Relaxed point defects in AlLiZn2Cd2S6 (P21)

Each is one defect in a periodic cell, named by the atoms that it adds and removes. Nearby atoms may have rearranged, and its site needn't be the most stable one. Unless it was free, the lattice is the bulk crystal's, which may come from another functional.

P in place of one S atom (Al4Cd8Li4PS23Zn8, charge +1), relaxed in r2SCAN+rVV10:
48
Lattice="7.9089 -6.391 0.0633 7.9089 6.391 0.0633 -1.8956 0 10.0551" pbc="T T T"
S 6.012 2.401 0.911
S 5.952 -3.997 1.008
Li 5.959 -0.03 1.143
Li 13.977 0.017 1.145
Al 9.951 0.024 1.232
S 10.057 2.264 1.206
Al 2.126 -0.092 1.29
Zn 4.204 3.513 1.65
P 10.211 -4.168 1.836
S 3.986 -1.005 2.114
S 11.894 -0.68 2.142
Zn 4.057 -3.319 2.17
Cd 7.993 3.231 2.243
Cd 7.952 -3.139 2.279
S 8.051 -0.601 2.286
S 8.062 5.733 2.313
S 3.398 2.352 3.681
S 4.057 -3.906 4.422
Cd 3.895 -0.08 4.442
Zn 7.939 -0.023 4.535
Zn 0.025 0.057 4.467
S 7.652 -4.049 4.647
Cd 11.804 -0.036 4.574
S 7.793 2.306 4.584
S 6.014 -0.823 5.531
S 6.04 5.545 5.562
Cd 9.763 -3.204 5.658
Zn 5.83 -3.144 5.698
Cd 9.906 3.204 5.698
S 1.823 -0.662 5.756
S 9.744 -0.692 5.821
Zn 6.378 3.374 5.928
Cd 6.01 -0.058 7.926
S 2.193 2.348 7.95
S 5.983 2.507 7.948
S 5.908 -3.764 7.954
Zn 2.032 0.009 7.984
Zn 9.924 0.014 8.048
Cd 13.898 0.11 7.992
S 10.035 2.346 8.071
Al 4.053 3.221 8.87
Al 3.971 -3.178 8.972
Li 8.065 -3.195 9.035
S 3.895 -0.923 8.976
S 11.831 -0.929 8.993
Li 8.05 3.272 9.105
S 8.06 -0.81 9.193
S 0.123 -0.66 9.159

P in place of one S atom (Al4Cd8Li4PS23Zn8, charge +3), relaxed in r2SCAN+rVV10:
48
Lattice="7.9089 -6.391 0.0633 7.9089 6.391 0.0633 -1.8956 0 10.0551" pbc="T T T"
S 6.338 2.172 0.715
Li 6.194 -0.244 0.935
S 5.855 -4.058 0.952
Li 13.891 -0.136 1.227
Al 9.887 -0.06 1.287
Al 2.035 0.12 1.265
S 10.114 2.196 1.28
S 9.965 -3.905 1.383
Zn 4.7 1.811 2.136
Zn 4.086 -3.386 2.186
S 4.014 -0.477 2.2
Cd 8.051 3.31 2.197
Cd 7.666 -3.125 2.334
S 11.71 -1.143 2.336
S 8.068 5.81 2.317
S 8.023 -0.649 2.37
P 11.115 -3.09 3.054
S 4.071 -3.704 4.443
Zn -0.024 0.055 4.479
S 7.686 2.352 4.489
S 7.733 -4.054 4.641
Zn 7.928 0.049 4.576
Cd 11.778 0.161 4.63
Cd 3.87 -0.556 4.71
Cd 9.84 -3.041 5.504
S 6.102 -0.829 5.642
S 5.975 5.612 5.558
Cd 9.769 3.131 5.721
Zn 5.952 -3.155 5.774
S 1.707 -0.703 5.792
S 9.743 -0.566 5.857
Zn 6.349 3.441 5.897
S 2.237 2.381 7.777
S 6.029 2.602 7.921
S 5.916 -3.82 7.976
Zn 2.009 0.073 7.978
Cd 6.028 0.063 8.008
Cd 13.865 0.052 8.047
Zn 9.907 0.016 8.121
S 9.982 2.336 8.075
S 3.874 -0.967 8.843
Al 4.039 3.225 8.804
Al 3.949 -3.207 8.887
Li 8.11 -3.185 8.94
S 11.792 -0.944 9.069
S 8.044 -0.812 9.244
S 0.147 -0.602 9.213
Li 8.06 3.299 9.167

P in place of one S atom (Al4Cd8Li4PS23Zn8, charge +2, atomic moments summing to 0.6 μB), loosely relaxed in r2SCAN+rVV10:
48
Lattice="7.9089 -6.391 0.0633 7.9089 6.391 0.0633 -1.8956 0 10.0551" pbc="T T T"
S 5.922 2.4 0.935
S 5.984 -4.006 0.982
Li 5.962 -0.034 1.123
Li 13.979 0.015 1.143
Al 9.949 0.064 1.213
S 10.044 2.297 1.193
Al 2.142 -0.196 1.295
Zn 4.246 3.594 1.793
P 2.283 2.133 1.938
Zn 4.074 -3.34 2.143
S 4.025 -1.022 2.117
S 11.876 -0.632 2.174
Cd 7.961 3.212 2.239
Cd 7.872 -3.027 2.296
S 8.054 -0.545 2.279
S 8.063 5.726 2.313
S 3.394 2.28 3.72
S 4.071 -3.887 4.4
Cd 3.925 -0.203 4.479
Zn 0.043 0.019 4.474
Zn 7.955 0.011 4.541
S 7.701 -4.069 4.603
Cd 11.827 0 4.621
S 7.786 2.324 4.59
S 6.066 -0.844 5.543
S 6.055 5.543 5.569
Zn 5.858 -3.162 5.657
Cd 9.72 -3.149 5.726
Cd 9.915 3.191 5.699
S 1.832 -0.672 5.768
S 9.756 -0.662 5.827
Zn 6.388 3.375 5.966
S 5.897 -3.784 7.905
Cd 6.02 -0.052 7.93
Zn 2.048 -0.002 7.988
Cd 13.891 0.094 8.003
S 2.176 2.34 7.97
S 5.968 2.508 7.981
Zn 9.928 0.031 8.064
S 10.031 2.353 8.072
Al 3.978 -3.176 8.943
Li 8.01 -3.173 8.901
Al 4.032 3.23 8.881
S 3.911 -0.925 8.971
S 11.823 -0.928 9.006
Li 8.051 3.287 9.089
S 8.069 -0.817 9.203
S 0.134 -0.649 9.158

P in place of one S atom (Al8Cd16Li8PS47Zn16, charge -1), relaxed in r2SCAN+rVV10:
96
Lattice="0 12.782 0 -6.0134 6.391 -10.1184 -9.8045 6.391 9.9918" pbc="T T T"
Cd -5.941 9.584 -7.899
S -5.876 12.137 -7.919
Cd -5.979 16.019 -7.927
S -5.874 18.559 -7.917
S -9.793 8.943 -5.813
S -9.796 15.337 -5.82
Zn -5.912 6.423 -5.659
Cd -9.929 12.81 -5.717
Zn -5.931 12.807 -5.672
Cd -9.935 19.203 -5.711
S -6.087 15.122 -5.568
S -6.089 8.729 -5.532
S -7.829 11.925 -4.654
S -7.826 18.32 -4.663
Zn -7.966 16.008 -4.553
Zn -7.966 9.607 -4.541
Cd -3.895 9.588 -4.54
Cd -3.954 15.97 -4.5
S -4.114 5.698 -4.392
S -4.14 12.152 -4.377
S -8.033 8.962 -2.286
Cd -7.921 12.808 -2.288
S -8.023 15.349 -2.311
Cd -7.917 19.2 -2.297
Zn -3.99 6.404 -2.178
Zn -11.899 12.791 -2.213
Zn -3.988 12.787 -2.154
S -11.793 15.128 -2.202
Zn -11.907 19.18 -2.218
S -11.788 21.517 -2.182
S -3.905 8.733 -2.11
S -3.888 15.124 -2.109
Al -9.931 15.972 -1.258
S -10.01 18.229 -1.259
Al -2.033 3.199 -1.173
S -2.107 5.453 -1.18
Al -9.938 9.582 -1.231
Al -2.036 9.566 -1.19
S -10.01 11.839 -1.234
S -2.109 11.83 -1.171
Li -13.852 15.967 -1.222
Li -13.837 22.349 -1.189
Li -5.937 9.565 -1.129
S -13.784 11.991 -1.093
Li -5.941 15.956 -1.13
S -13.807 18.398 -1.111
S -5.882 5.606 -1.025
S -5.884 11.998 -1.016
S -9.923 15.192 0.836
S -2.007 2.42 0.947
S -9.924 8.798 0.881
S -2.014 8.803 0.944
Li -1.949 6.371 1.042
Al -13.755 12.777 1.029
Li -9.892 12.764 1.002
Li -1.954 12.767 1.045
S -13.692 15.028 0.972
Li -9.858 19.149 0.971
Al -13.778 19.171 1.013
S -13.703 21.424 1.022
Al -5.868 6.38 1.092
S -5.797 8.639 1.097
Al -5.87 12.786 1.097
S -5.8 15.04 1.099
S -11.917 18.344 1.921
S -4.006 5.538 2.033
Zn -11.824 9.576 2.026
S -11.931 11.894 1.985
S -4.012 11.932 2.036
Zn -3.906 3.198 2.066
Cd -7.886 9.621 2.141
Zn -3.906 9.593 2.058
S -7.776 12.16 2.142
Zn -11.814 15.97 2.052
S -7.771 18.529 2.139
Cd -7.923 15.976 2.163
S -11.687 8.867 4.242
P -11.674 15.356 4.233
Cd -11.828 12.918 4.341
Cd -11.832 19.093 4.335
Zn -7.826 6.417 4.388
Zn -7.852 12.813 4.403
S -7.973 8.729 4.499
S -7.951 15.122 4.532
S -9.725 11.884 5.391
S -9.686 18.334 5.424
Zn -9.884 9.588 5.51
Zn -9.914 15.988 5.507
Cd -5.871 9.619 5.554
Cd -5.856 16.009 5.567
S -5.992 5.753 5.663
S -6.004 12.14 5.659
Cd -9.837 12.825 7.721
S -9.938 8.954 7.769
S -9.907 15.357 7.802
Cd -9.82 19.197 7.777

P in place of one S atom (Al8Cd16Li8PS47Zn16, atomic moments summing to 0.6 μB), relaxed in r2SCAN+rVV10:
96
Lattice="0 12.782 0 -6.0134 6.391 -10.1184 -9.8045 6.391 9.9918" pbc="T T T"
Cd -5.959 9.589 -7.915
S -5.873 12.127 -7.918
Cd -5.974 15.988 -7.9
S -5.877 18.529 -7.91
S -9.807 8.927 -5.793
S -9.806 15.322 -5.802
Zn -5.971 6.394 -5.663
Cd -9.91 12.795 -5.713
Zn -5.907 12.752 -5.665
Cd -9.976 19.184 -5.711
S -6.077 8.71 -5.538
S -6.084 15.069 -5.547
S -7.863 18.298 -4.661
S -7.808 11.903 -4.643
Zn -7.976 9.597 -4.522
Cd -3.986 15.943 -4.471
Zn -7.967 15.981 -4.547
Cd -3.959 9.489 -4.405
S -4.074 12.044 -4.402
S -4.193 5.681 -4.345
S -8.039 8.938 -2.277
Cd -7.932 12.796 -2.279
S -8.027 15.334 -2.305
Cd -7.927 19.18 -2.294
Zn -3.984 12.735 -2.161
Zn -11.898 12.784 -2.205
S -11.8 15.118 -2.19
Zn -11.912 19.177 -2.214
S -11.804 21.511 -2.18
Zn -4.012 6.354 -2.111
S -3.887 15.074 -2.104
S -3.897 8.69 -2.04
Al -9.934 15.969 -1.268
Al -2.04 3.173 -1.162
S -2.111 5.428 -1.167
Al -9.947 9.572 -1.232
S -10.017 11.828 -1.224
S -2.103 11.818 -1.158
Li -13.85 15.962 -1.203
S -10.024 18.224 -1.247
Li -13.846 22.34 -1.175
Li -5.961 9.554 -1.105
Al -2.02 9.564 -1.14
S -13.785 11.981 -1.077
Li -5.943 15.924 -1.122
S -13.806 18.389 -1.094
S -5.908 5.575 -0.997
S -5.887 11.982 -1.019
S -9.891 15.168 0.829
S -9.931 8.798 0.887
S -2.013 2.397 0.957
S -2.016 8.787 0.975
Li -9.876 12.748 1.004
Al -13.77 12.769 1.036
S -13.689 15.021 1
Li -9.866 19.144 0.985
Al -13.77 19.154 1.031
S -13.695 21.411 1.035
Al -5.878 6.369 1.114
Li -1.957 6.354 1.057
S -5.803 8.627 1.113
Li -1.961 12.747 1.062
Al -5.871 12.77 1.099
S -5.799 15.026 1.112
S -4.012 5.521 2.042
Zn -11.823 9.59 2.017
S -11.929 11.922 2.002
S -4.018 11.915 2.039
Zn -11.767 15.93 1.993
S -11.914 18.292 1.958
Zn -3.909 3.184 2.082
Cd -7.888 9.619 2.149
Zn -3.915 9.578 2.08
S -7.78 12.156 2.15
Cd -7.9 15.994 2.158
S -7.784 18.539 2.167
S -11.704 8.917 4.249
P -11.638 15.345 4.226
Cd -11.8 19.166 4.33
Zn -7.808 6.443 4.406
Cd -11.982 12.845 4.369
Zn -7.879 12.822 4.399
S -7.992 8.758 4.519
S -8.021 15.138 4.536
S -9.801 11.957 5.376
S -9.686 18.379 5.449
Zn -9.9 9.631 5.519
Cd -5.873 9.62 5.568
Cd -5.884 16.007 5.572
Zn -9.911 16.084 5.565
S -5.985 5.751 5.669
S -6.052 12.146 5.665
S -9.933 8.977 7.772
Cd -9.836 12.809 7.753
S -9.919 15.351 7.806
Cd -9.816 19.225 7.818
